Relaxed structures: Fm-3m Al(110) on Pnma BaCu2S2(101)

5 cells of Al(110) on 1 of BaCu2S2(101), with [001] along [010]; the film is strained by +0.6% and −1.8% in the plane and +0.6% along its normal. The learned potential PET-MAD placed the film on the substrate, for up to three pairs of terminations. DFT then relaxed up to 6 Å on each side of the interface, with the rest of the substrate held and the rest of the film rigid, and the same atoms of each slab alone.

The interface (Al45Ba16Cu32S32), relaxed in r2SCAN+rVV10:
125
Lattice="4.003 0 0 0 13.818 0 0 0 53.76" pbc="T T F"
S 1.01 13.591 7.12
S 3.001 6.069 7.459
Cu 3.011 0.645 7.674
Ba 0.999 3.64 7.84
Cu 2.996 8.12 8.419
Cu 0.996 6.596 8.601
Ba 3.001 11.534 8.84
S 1.002 9.062 9.241
Cu 1.006 0.478 9.328
S 3.002 1.936 9.653
S 0.999 5.166 10.499
Cu 2.999 4.002 10.664
S 1.001 12.665 10.977
Cu 1 10.149 11.346
Ba 2.999 7.3 11.406
Ba 1.001 1.681 12.225
Cu 3.002 12.631 12.182
S 3.002 10.148 12.592
Cu 1.001 5.041 12.947
S 3.002 3.864 13.147
S 1.001 7.194 13.94
S 3.002 0.048 14.206
Cu 3.002 8.529 14.358
Ba 1.001 11.317 14.653
Cu 3.002 2.296 14.96
Cu 1.001 0.618 15.483
Ba 3.002 5.415 15.791
Cu 1.001 8.203 16.086
S 1.001 2.866 16.238
S 3.002 9.539 16.504
S 1.001 12.869 17.296
Cu 3.002 11.691 17.497
S 1.001 6.584 17.852
Ba 3.002 1.233 18.219
Cu 1.001 4.101 18.262
Cu 3.002 6.521 19.044
Ba 1.001 9.389 19.088
S 3.002 4.038 19.454
Cu 1.001 12.749 19.81
S 3.002 11.572 20.01
S 1.001 1.084 20.802
S 3.002 7.756 21.068
Cu 3.002 2.419 21.221
Ba 1.001 5.207 21.515
Cu 3.002 10.004 21.823
Cu 1.001 8.326 22.346
Ba 3.002 13.123 22.654
Cu 1.001 2.093 22.948
S 1.001 10.574 23.101
S 3.002 3.429 23.367
S 1.001 6.759 24.159
Cu 3.002 5.581 24.359
S 1.001 0.474 24.715
Ba 3.002 8.941 25.081
Cu 1.001 11.809 25.125
Cu 3.002 0.411 25.907
Ba 1.001 3.279 25.95
S 3.002 11.746 26.317
Cu 1.001 6.639 26.672
S 3.002 5.462 26.873
S 1.001 8.792 27.665
S 3.002 1.646 27.931
Cu 3.002 10.127 28.083
Ba 1.001 12.915 28.378
Cu 3.002 3.901 28.701
Cu 1 2.264 29.166
Ba 3.002 7.007 29.59
Cu 1 9.723 29.84
S 1 4.468 30.059
S 3.002 11.111 30.209
S 1 0.697 30.886
Cu 3.002 13.318 31.034
S 1 8.211 31.726
Ba 3.002 2.737 31.984
Cu 0.999 5.773 32.153
Ba 1 11.108 32.72
Cu 3.001 8.294 33.138
S 3.001 5.6 33.262
S 3.001 13.427 33.365
Cu 0.999 0.381 34.48
Al 2.999 9.716 35.302
Al 2.999 4.351 35.433
Al 2.999 7.036 35.371
Al 2.999 1.658 35.537
Al 2.999 12.534 35.543
Al 0.998 11.151 36.712
Al 0.997 5.726 36.753
Al 0.998 8.423 36.767
Al 0.998 0.182 36.903
Al 0.997 3.025 36.881
Al 2.999 9.842 38.228
Al 2.999 1.581 38.297
Al 2.999 4.357 38.32
Al 2.999 7.088 38.283
Al 2.999 12.581 38.297
Al 0.997 0.17 39.718
Al 0.997 2.955 39.727
Al 0.997 5.726 39.725
Al 0.997 8.487 39.677
Al 0.997 11.218 39.702
Al 2.999 1.562 41.185
Al 2.999 4.325 41.185
Al 2.999 7.089 41.185
Al 2.999 9.853 41.185
Al 2.999 12.616 41.185
Al 0.996 0.177 42.631
Al 0.996 2.941 42.631
Al 0.996 5.704 42.631
Al 0.996 8.468 42.631
Al 0.996 11.231 42.631
Al 2.999 1.557 44.007
Al 2.999 4.32 44.007
Al 2.999 7.084 44.007
Al 2.999 9.847 44.007
Al 2.999 12.611 44.007
Al 0.998 0.168 45.484
Al 0.998 2.932 45.484
Al 0.998 5.696 45.484
Al 0.998 8.459 45.484
Al 0.998 11.223 45.484
Al 3.001 1.548 46.813
Al 3.001 4.311 46.813
Al 3.001 7.075 46.813
Al 3.001 9.839 46.813
Al 3.001 12.602 46.813

The strained slab of Fm-3m Al(110) alone (Al45), relaxed in r2SCAN+rVV10:
45
Lattice="4.003 0 0 0 13.818 0 0 0 25.6" pbc="T T F"
Al 3 1.579 7.108
Al 3 4.343 7.108
Al 3 7.106 7.108
Al 3 9.87 7.108
Al 3 12.634 7.108
Al 0.998 0.198 8.419
Al 0.998 2.961 8.419
Al 0.998 5.725 8.419
Al 0.998 8.489 8.419
Al 0.998 11.252 8.419
Al 3 1.581 9.906
Al 3 4.345 9.906
Al 3 7.108 9.906
Al 3 9.872 9.906
Al 3 12.635 9.906
Al 0.998 0.201 11.316
Al 0.998 2.964 11.316
Al 0.998 5.728 11.316
Al 0.998 8.491 11.316
Al 0.998 11.255 11.316
Al 3 1.584 12.79
Al 3 4.348 12.79
Al 3 7.112 12.79
Al 3 9.875 12.79
Al 3 12.639 12.79
Al 0.997 0.2 14.236
Al 0.997 2.963 14.236
Al 0.997 5.727 14.236
Al 0.997 8.49 14.236
Al 0.997 11.254 14.236
Al 3 1.579 15.612
Al 3 4.343 15.612
Al 3 7.106 15.612
Al 3 9.87 15.612
Al 3 12.633 15.612
Al 0.999 0.191 17.089
Al 0.999 2.954 17.089
Al 0.999 5.718 17.089
Al 0.999 8.482 17.089
Al 0.999 11.245 17.089
Al 3.002 1.57 18.418
Al 3.002 4.334 18.418
Al 3.002 7.097 18.418
Al 3.002 9.861 18.418
Al 3.002 12.625 18.418

The interface (Al45Ba16Cu32S32), relaxed in r2SCAN+rVV10:
125
Lattice="4.003 0 0 0 13.818 0 0 0 53.76" pbc="T T F"
S 0.993 11.315 7.153
S 1.007 5.126 7.621
Cu 2.992 10.472 7.778
Ba 2.998 13.487 8.162
Cu 0.998 3.072 8.446
Cu 3.007 5.098 8.697
Ba 0.999 7.767 8.98
S 2.999 2.381 9.345
Cu 0.998 11.154 9.632
S 3.003 9.895 9.994
S 1.002 13.27 10.69
S 3.005 6.178 10.936
Cu 3.003 0.844 11.116
Ba 0.999 3.646 11.435
Cu 2.997 8.368 11.803
Cu 0.998 6.708 12.247
Ba 3.002 11.525 12.554
Cu 1.001 0.495 12.849
S 1.001 8.976 13.001
S 3.002 1.831 13.267
S 1.001 5.161 14.059
Cu 3.002 3.983 14.259
S 1.001 12.694 14.615
Ba 3.002 7.343 14.982
Cu 1.001 10.211 15.025
Cu 3.002 12.631 15.807
Ba 1.001 1.681 15.85
S 3.002 10.148 16.217
Cu 1.001 5.041 16.572
S 3.002 3.864 16.773
S 1.001 7.194 17.565
S 3.002 0.048 17.831
Cu 3.002 8.529 17.983
Ba 1.001 11.317 18.278
Cu 3.002 2.296 18.586
Cu 1.001 0.618 19.109
Ba 3.002 5.415 19.416
Cu 1.001 8.203 19.711
S 1.001 2.866 19.864
S 3.002 9.539 20.13
S 1.001 12.869 20.922
Cu 3.002 11.691 21.122
S 1.001 6.584 21.477
Ba 3.002 1.233 21.844
Cu 1.001 4.101 21.887
Cu 3.002 6.521 22.67
Ba 1.001 9.389 22.713
S 3.002 4.038 23.08
Cu 1.001 12.749 23.435
S 3.002 11.572 23.636
S 1.001 1.084 24.428
S 3.002 7.756 24.694
Cu 3.002 2.419 24.846
Ba 1.001 5.207 25.141
Cu 3.002 10.004 25.448
Cu 1.001 8.326 25.972
Ba 3.002 13.123 26.279
Cu 1.001 2.093 26.574
S 1.001 10.574 26.726
S 3.002 3.429 26.992
S 1.001 6.759 27.784
Cu 3.002 5.581 27.985
S 1.001 0.474 28.34
Ba 3.004 8.937 28.629
Cu 1.005 11.798 28.716
Cu 3.003 0.41 29.545
Ba 0.997 3.219 29.692
S 3.007 11.772 29.865
Cu 0.998 6.62 30.219
S 2.999 5.431 30.456
S 1.019 8.768 31.177
Cu 3.057 10.113 31.534
S 2.998 1.614 31.703
Ba 1.011 13.05 31.947
Cu 2.989 3.803 32.404
Ba 2.993 7.088 32.969
S 0.985 4.505 33.358
Cu 1.065 9.751 33.39
S 3.036 11.165 33.516
Cu 2.935 1.456 34.162
Al 0.92 2.942 35.189
Al 0.904 0.178 35.328
Al 0.782 11.261 35.371
Al 0.932 8.485 35.503
Al 0.936 5.671 35.552
Al 2.907 1.6 36.646
Al 2.929 4.31 36.78
Al 2.93 7.077 36.769
Al 2.856 12.62 36.82
Al 2.885 9.878 36.881
Al 0.885 0.22 38.178
Al 0.909 2.949 38.184
Al 0.912 5.696 38.316
Al 0.902 8.473 38.273
Al 0.889 11.285 38.289
Al 2.897 1.585 39.637
Al 2.902 4.327 39.699
Al 2.902 7.11 39.691
Al 2.901 9.879 39.699
Al 2.897 12.658 39.687
Al 0.897 0.213 41.163
Al 0.897 2.976 41.163
Al 0.897 5.74 41.163
Al 0.897 8.504 41.163
Al 0.897 11.267 41.163
Al 2.898 1.592 42.609
Al 2.898 4.355 42.609
Al 2.898 7.119 42.609
Al 2.898 9.883 42.609
Al 2.898 12.646 42.609
Al 0.897 0.208 43.985
Al 0.897 2.971 43.985
Al 0.897 5.735 43.985
Al 0.897 8.498 43.985
Al 0.897 11.262 43.985
Al 2.9 1.583 45.462
Al 2.9 4.347 45.462
Al 2.9 7.11 45.462
Al 2.9 9.874 45.462
Al 2.9 12.637 45.462
Al 0.899 0.199 46.791
Al 0.899 2.962 46.791
Al 0.899 5.726 46.791
Al 0.899 8.49 46.791
Al 0.899 11.253 46.791

The interface (Al45Ba16Cu32S32), relaxed in r2SCAN+rVV10:
125
Lattice="4.003 0 0 0 13.818 0 0 0 53.76" pbc="T T F"
S 1.002 4.629 6.587
Cu 3 5.043 7.33
Ba 0.996 7.676 7.446
S 3 9.978 8.149
Cu 0.999 11.104 8.296
S 1.002 13.327 8.999
S 3.004 6.244 9.434
Cu 3.002 0.431 9.554
Ba 1.001 3.598 9.624
Cu 2.993 8.517 10.045
Cu 0.999 6.721 10.628
Ba 3 11.479 10.942
Cu 0.998 0.459 11.207
S 0.999 8.999 11.35
S 3.004 1.889 11.459
S 1.001 5.161 12.372
Cu 3.002 3.983 12.572
S 1.001 12.694 12.928
Ba 3.002 7.343 13.294
Cu 1.001 10.211 13.337
Cu 3.002 12.631 14.12
Ba 1.001 1.681 14.163
S 3.002 10.148 14.53
Cu 1.001 5.041 14.885
S 3.002 3.864 15.086
S 1.001 7.194 15.878
S 3.002 0.048 16.144
Cu 3.002 8.529 16.296
Ba 1.001 11.317 16.591
Cu 3.002 2.296 16.898
Cu 1.001 0.618 17.422
Ba 3.002 5.415 17.729
Cu 1.001 8.203 18.024
S 1.001 2.866 18.176
S 3.002 9.539 18.442
S 1.001 12.869 19.234
Cu 3.002 11.691 19.435
S 1.001 6.584 19.79
Ba 3.002 1.233 20.157
Cu 1.001 4.101 20.2
Cu 3.002 6.521 20.983
Ba 1.001 9.389 21.026
S 3.002 4.038 21.392
Cu 1.001 12.749 21.748
S 3.002 11.572 21.948
S 1.001 1.084 22.74
S 3.002 7.756 23.006
Cu 3.002 2.419 23.159
Ba 1.001 5.207 23.453
Cu 3.002 10.004 23.761
Cu 1.001 8.326 24.284
Ba 3.002 13.123 24.592
Cu 1.001 2.093 24.887
S 1.001 10.574 25.039
S 3.002 3.429 25.305
S 1.001 6.759 26.097
Cu 3.002 5.581 26.297
S 1.001 0.474 26.653
Ba 3.002 8.941 27.019
Cu 1.001 11.809 27.063
Cu 3.002 0.411 27.845
Ba 1.001 3.279 27.889
S 3.002 11.746 28.255
Cu 1.001 6.639 28.61
S 3.006 5.456 28.778
S 0.997 8.702 29.565
S 3.025 1.465 29.934
Cu 3.002 10.16 29.951
Ba 1.007 12.789 30.544
Cu 3.041 3.991 30.561
Cu 1.023 2.279 30.741
Ba 3 7.122 31.43
S 1.052 4.304 31.746
Cu 1 9.895 31.675
S 3.001 10.623 32.232
S 1.058 0.037 33.502
Ba 3.027 2.391 33.46
Cu 1.156 4.869 34.066
S 3.143 6.043 34.161
Cu 2.792 12.856 34.864
Al 0.809 0.484 35.883
Al 0.732 11.462 35.967
Al 0.856 3.329 36.104
Al 0.567 6.111 36.074
Al 0.708 8.779 36.144
Al 2.822 1.851 37.285
Al 2.762 12.911 37.328
Al 2.726 10.134 37.437
Al 2.748 4.65 37.509
Al 2.657 7.398 37.494
Al 0.761 0.469 38.804
Al 0.737 11.563 38.819
Al 0.765 3.206 38.875
Al 0.735 6.012 38.942
Al 0.716 8.782 38.935
Al 2.748 1.852 40.282
Al 2.752 4.601 40.315
Al 2.739 7.391 40.348
Al 2.737 10.172 40.301
Al 2.741 12.926 40.281
Al 0.741 0.489 41.781
Al 0.741 3.253 41.781
Al 0.741 6.016 41.781
Al 0.741 8.78 41.781
Al 0.741 11.544 41.781
Al 2.741 1.868 43.227
Al 2.741 4.632 43.227
Al 2.741 7.395 43.227
Al 2.741 10.159 43.227
Al 2.741 12.922 43.227
Al 0.741 0.484 44.603
Al 0.741 3.248 44.603
Al 0.741 6.011 44.603
Al 0.741 8.775 44.603
Al 0.741 11.538 44.603
Al 2.743 1.859 46.08
Al 2.743 4.623 46.08
Al 2.743 7.387 46.08
Al 2.743 10.15 46.08
Al 2.743 12.914 46.08
Al 0.743 0.475 47.408
Al 0.743 3.239 47.408
Al 0.743 6.002 47.408
Al 0.743 8.766 47.408
Al 0.743 11.53 47.408
